Relaxed structures: Pnma Sb2S3(100) on Cmc21 ZrGeTe4(010)

1 cell of Sb2S3(100) on 1 of ZrGeTe4(010), with [010] along [100]; the film is strained by +4.1% and −1.1% in the plane and −1.0% along its normal. The learned potential PET-MAD placed the film on the substrate, for up to three pairs of terminations. DFT then relaxed up to 6 Å on each side of the interface, with the rest of the substrate held and the rest of the film rigid, and the same atoms of each slab alone.

The interface (6 Ge, 24 S, 16 Sb, 24 Te and 6 Zr atoms), relaxed in r2SCAN+rVV10:
76
Lattice="3.9951 0 0 0 11.0912 0 0 0 60.48" pbc="T T F"
Te 0.006 10.726 7.214
Te 0.002 2.08 8.452
Te 1.993 8.044 8.809
Zr 1.999 0.023 9.335
Te 1.996 4.697 10.454
Ge 3.994 7.691 10.57
Ge 1.997 2.131 11.254
Te 0.003 10.258 11.373
Zr 0 5.552 12.48
Te 0 2.52 12.998
Te 1.998 7.613 13.33
Te 1.998 5.219 14.664
Te 1.998 10.764 15.256
Te 1.998 2.068 16.59
Te 0 8.065 16.922
Zr 0 0.006 17.44
Te 0 4.695 18.574
Ge 1.998 7.665 18.673
Ge 0 2.119 19.375
Te 1.998 10.241 19.474
Zr 1.998 5.552 20.607
Te 1.998 2.52 21.126
Te 0 7.613 21.458
Te 0 5.219 22.791
Te 0 10.764 23.384
Te 0 2.068 24.717
Te 1.998 8.065 25.05
Zr 1.999 0.01 25.563
Te 2.009 4.707 26.654
Ge 0.002 7.683 26.796
Ge 2.005 2.129 27.457
Te 0.002 10.247 27.611
Zr 0.013 5.543 28.689
Te 0.009 2.495 29.201
Te 2.018 7.605 29.584
Te 2.008 5.172 30.853
S 2.108 0.154 31.715
Sb 0.131 9.582 32.358
S 0.109 2.899 32.746
S 2.099 7.817 33.461
Sb 2.099 1.668 33.776
Sb 0.116 5.513 34.272
S 0.116 10.502 34.628
S 2.111 4.33 35.367
Sb 2.056 8.75 35.725
S 0.103 7.038 36.313
S 2.138 1.528 37.36
Sb 0.142 3.219 37.989
S 0.145 9.9 38.298
S 2.138 4.971 39.081
Sb 2.142 0.014 39.379
Sb 0.135 7.239 39.944
S 0.142 2.247 40.25
S 2.132 8.422 41.037
Sb 2.141 4.01 41.349
S 0.14 5.703 41.958
S 2.133 0.166 43.025
Sb 0.128 9.566 43.65
S 0.135 2.893 43.956
S 2.129 7.81 44.74
Sb 2.133 1.692 45.037
Sb 0.136 5.552 45.619
S 0.134 10.537 45.914
S 2.135 4.364 46.706
Sb 2.13 8.773 47.005
S 0.137 7.082 47.634
S 2.13 1.482 48.653
Sb 0.126 3.209 49.3
S 0.134 9.856 49.674
S 2.137 4.915 50.354
Sb 2.132 0.054 50.705
Sb 0.135 7.408 51.318
S 0.135 2.188 51.529
S 2.133 8.461 52.49
Sb 2.134 4.071 52.632
S 0.136 5.672 53.276

The strained slab of Pnma Sb2S3(100) alone (24 S and 16 Sb atoms), relaxed in r2SCAN+rVV10:
40
Lattice="3.9951 0 0 0 11.0912 0 0 0 35.84" pbc="T T F"
S 2.155 0.151 7.132
Sb 0.156 9.626 7.798
S 0.156 2.942 7.958
S 2.149 7.785 8.893
Sb 2.152 1.835 9.096
Sb 0.158 5.587 9.716
S 0.159 10.494 10.07
S 2.156 4.324 10.757
Sb 2.122 8.773 11.136
S 0.154 7.037 11.763
S 2.162 1.537 12.784
Sb 0.167 3.228 13.413
S 0.17 9.908 13.722
S 2.163 4.979 14.505
Sb 2.167 0.023 14.803
Sb 0.16 7.247 15.368
S 0.166 2.256 15.674
S 2.157 8.43 16.462
Sb 2.166 4.019 16.774
S 0.165 5.711 17.383
S 2.157 0.174 18.449
Sb 0.152 9.574 19.074
S 0.16 2.901 19.381
S 2.154 7.819 20.165
Sb 2.157 1.7 20.462
Sb 0.161 5.561 21.044
S 0.158 10.545 21.339
S 2.159 4.373 22.13
Sb 2.155 8.781 22.429
S 0.161 7.09 23.058
S 2.154 1.49 24.077
Sb 0.15 3.217 24.724
S 0.158 9.864 25.098
S 2.161 4.923 25.778
Sb 2.156 0.062 26.13
Sb 0.16 7.416 26.743
S 0.159 2.196 26.954
S 2.157 8.47 27.914
Sb 2.159 4.079 28.056
S 0.161 5.68 28.7
